Relaxed structures: Zr2PdAl3

In Zr2PdAl3, one Zr atom in 8 was replaced by V, Hf or Ta. All runs used one cell of 24 atoms, in which the atoms and the lattice relaxed.

Zr2PdAl3 (R-3m), relaxed in PBEsol:
{"group": "R-3m", "cell": {"a": 5.319, "c": 12.508}, "sites": [["Al", "9d", 0, 0.5, 0.5], ["Pd", "3a", 0, 0, 0], ["Zr", "6c", 0, 0, 0.3754]]}

Zr2PdAl3 (R-3m), relaxed in HSE06:
{"group": "R-3m", "cell": {"a": 5.341, "c": 12.602}, "sites": [["Al", "9d", 0, 0.5, 0.5], ["Pd", "3a", 0, 0, 0], ["Zr", "6c", 0, 0, 0.374]]}

Zr2PdAl3 (R-3m), relaxed in HISS:
{"group": "R-3m", "cell": {"a": 5.332, "c": 12.607}, "sites": [["Al", "9d", 0, 0.5, 0.5], ["Pd", "3a", 0, 0, 0], ["Zr", "6c", 0, 0, 0.374]]}

V substituting for Zr in Zr2PdAl3 (R-3m), 1 in 8, spin-polarized, relaxed in r2SCAN:
{"group": "R3m", "cell": {"a": 10.673, "c": 12.492}, "sites": [["Al", "9b", 0.0832, 0.1664, 0.1681], ["Al", "9b", 0.1669, 0.0835, 0.8341], ["Al", "18c", 0.0836, 0.4166, 0.1659], ["Pd", "3a", 0, 0, 0.0009], ["Pd", "9b", 0.1691, 0.3382, 0.3332], ["V", "3a", 0, 0, 0.6207], ["Zr", "3a", 0, 0, 0.3823], ["Zr", "9b", 0.0015, 0.5008, 0.6221], ["Zr", "9b", 0.0063, 0.5031, 0.3761]]}

V substituting for Zr in Zr2PdAl3 (R-3m), 1 in 8, spin-polarized, relaxed in PBEsol:
{"group": "R3m", "cell": {"a": 10.589, "c": 12.43}, "sites": [["Al", "9b", 0.083, 0.166, 0.168], ["Al", "9b", 0.1663, 0.0832, 0.8336], ["Al", "18c", 0.0838, 0.4166, 0.166], ["Pd", "3a", 0, 0, 0.0003], ["Pd", "9b", 0.1689, 0.3378, 0.3333], ["V", "3a", 0, 0, 0.621], ["Zr", "3a", 0, 0, 0.3825], ["Zr", "9b", 0.0014, 0.5007, 0.6246], ["Zr", "9b", 0.0083, 0.5042, 0.374]]}

V substituting for Zr in Zr2PdAl3 (R-3m), 1 in 8, spin-polarized, relaxed in HSE06:
{"group": "R3m", "cell": {"a": 10.638, "c": 12.539}, "sites": [["Al", "9b", 0.0828, 0.1656, 0.1696], ["Al", "9b", 0.1669, 0.0834, 0.8368], ["Al", "18c", 0.0817, 0.4145, 0.1638], ["Pd", "3a", 0, 0, 0.0019], ["Pd", "9b", 0.1712, 0.3424, 0.3327], ["V", "3a", 0, 0, 0.6206], ["Zr", "3a", 0, 0, 0.3835], ["Zr", "9b", 0.0022, 0.5011, 0.6252], ["Zr", "9b", 0.013, 0.5065, 0.3727]]}

V substituting for Zr in Zr2PdAl3 (R-3m), 1 in 8, spin-polarized, relaxed in HISS:
{"group": "R3m", "cell": {"a": 10.623, "c": 12.548}, "sites": [["Al", "9b", 0.0828, 0.1656, 0.1699], ["Al", "9b", 0.1671, 0.0836, 0.8376], ["Al", "18c", 0.0812, 0.4141, 0.1634], ["Pd", "3a", 0, 0, 0.0022], ["Pd", "9b", 0.1716, 0.3433, 0.3325], ["V", "3a", 0, 0, 0.6214], ["Zr", "3a", 0, 0, 0.3831], ["Zr", "9b", 0.002, 0.501, 0.6251], ["Zr", "9b", 0.0135, 0.5068, 0.3726]]}

Hf substituting for Zr in Zr2PdAl3 (R-3m), 1 in 8, relaxed in r2SCAN:
{"group": "R3m", "cell": {"a": 10.672, "c": 12.619}, "sites": [["Al", "9b", 0.0834, 0.1669, 0.167], ["Al", "9b", 0.1665, 0.0833, 0.8335], ["Al", "18c", 0.0001, 0.2496, 0.4997], ["Hf", "3a", 0, 0, 0.626], ["Pd", "3a", 0, 0, 0.0001], ["Pd", "9b", 0.1678, 0.3355, 0.3332], ["Zr", "3a", 0, 0, 0.3746], ["Zr", "9b", 0.0005, 0.5002, 0.3743], ["Zr", "9b", 0.1667, 0.3334, 0.9589]]}

Hf substituting for Zr in Zr2PdAl3 (R-3m), 1 in 8, relaxed in PBEsol:
{"group": "R3m", "cell": {"a": 10.625, "c": 12.51}, "sites": [["Al", "9b", 0.0835, 0.1669, 0.167], ["Al", "9b", 0.1666, 0.0833, 0.8337], ["Al", "18c", 0.0001, 0.2497, 0.4996], ["Hf", "3a", 0, 0, 0.6255], ["Pd", "3a", 0, 0, 0.0002], ["Pd", "9b", 0.1678, 0.3355, 0.3332], ["Zr", "3a", 0, 0, 0.3752], ["Zr", "9b", 0.0003, 0.5001, 0.3751], ["Zr", "9b", 0.1667, 0.3334, 0.9581]]}

Hf substituting for Zr in Zr2PdAl3 (R-3m), 1 in 8, relaxed in HSE06:
{"group": "R3m", "cell": {"a": 10.673, "c": 12.598}, "sites": [["Al", "9b", 0.0834, 0.1669, 0.1672], ["Al", "9b", 0.1666, 0.0833, 0.8339], ["Al", "18c", 0.0001, 0.2499, 0.4994], ["Hf", "3a", 0, 0, 0.6264], ["Pd", "3a", 0, 0, 0.0003], ["Pd", "9b", 0.1681, 0.3361, 0.3332], ["Zr", "3a", 0, 0, 0.3742], ["Zr", "9b", 0.0003, 0.5002, 0.374], ["Zr", "9b", 0.1667, 0.3335, 0.9592]]}

Hf substituting for Zr in Zr2PdAl3 (R-3m), 1 in 8, relaxed in HISS:
{"group": "R3m", "cell": {"a": 10.653, "c": 12.6}, "sites": [["Al", "9b", 0.0834, 0.1669, 0.1672], ["Al", "9b", 0.1666, 0.0833, 0.8338], ["Al", "18c", 0.0001, 0.2498, 0.4995], ["Hf", "3a", 0, 0, 0.6262], ["Pd", "3a", 0, 0, 0.0002], ["Pd", "9b", 0.168, 0.336, 0.3332], ["Zr", "3a", 0, 0, 0.3742], ["Zr", "9b", 0.0005, 0.5002, 0.374], ["Zr", "9b", 0.1667, 0.3333, 0.9593]]}

Ta substituting for Zr in Zr2PdAl3 (R-3m), 1 in 8, relaxed in r2SCAN:
{"group": "R3m", "cell": {"a": 10.635, "c": 12.563}, "sites": [["Al", "9b", 0.0833, 0.1666, 0.1656], ["Al", "9b", 0.1658, 0.0829, 0.8298], ["Al", "18c", 0.086, 0.4193, 0.1689], ["Pd", "3a", 0, 0, 0.9982], ["Pd", "9b", 0.0029, 0.5015, 0.0006], ["Ta", "3a", 0, 0, 0.622], ["Zr", "3a", 0, 0, 0.379], ["Zr", "9b", 0.0013, 0.5007, 0.6253], ["Zr", "9b", 0.0051, 0.5026, 0.3745]]}

Ta substituting for Zr in Zr2PdAl3 (R-3m), 1 in 8, relaxed in PBEsol:
{"group": "R3m", "cell": {"a": 10.591, "c": 12.45}, "sites": [["Al", "9b", 0.0833, 0.1667, 0.1658], ["Al", "9b", 0.1658, 0.0829, 0.83], ["Al", "18c", 0.086, 0.4193, 0.1687], ["Pd", "3a", 0, 0, 0.9983], ["Pd", "9b", 0.0021, 0.501, 0.0005], ["Ta", "3a", 0, 0, 0.6217], ["Zr", "3a", 0, 0, 0.3791], ["Zr", "9b", 0.0011, 0.5006, 0.6247], ["Zr", "9b", 0.0047, 0.5023, 0.3752]]}

Ta substituting for Zr in Zr2PdAl3 (R-3m), 1 in 8, relaxed in HSE06:
{"group": "R3m", "cell": {"a": 10.63, "c": 12.545}, "sites": [["Al", "9b", 0.0832, 0.1665, 0.165], ["Al", "9b", 0.1658, 0.0829, 0.8294], ["Al", "18c", 0.086, 0.4191, 0.1693], ["Pd", "3a", 0, 0, 0.998], ["Pd", "9b", 0.0047, 0.5024, 0.0006], ["Ta", "3a", 0, 0, 0.6218], ["Zr", "3a", 0, 0, 0.3792], ["Zr", "9b", 0.0021, 0.5011, 0.6256], ["Zr", "9b", 0.006, 0.503, 0.3743]]}

Ta substituting for Zr in Zr2PdAl3 (R-3m), 1 in 8, relaxed in HISS:
{"group": "R3m", "cell": {"a": 10.607, "c": 12.552}, "sites": [["Al", "9b", 0.0832, 0.1664, 0.1648], ["Al", "9b", 0.1658, 0.0829, 0.8291], ["Al", "18c", 0.0859, 0.419, 0.1696], ["Pd", "3a", 0, 0, 0.9979], ["Pd", "9b", 0.0056, 0.5028, 0.0007], ["Ta", "3a", 0, 0, 0.6222], ["Zr", "3a", 0, 0, 0.3794], ["Zr", "9b", 0.0019, 0.501, 0.6256], ["Zr", "9b", 0.0058, 0.5029, 0.3741]]}
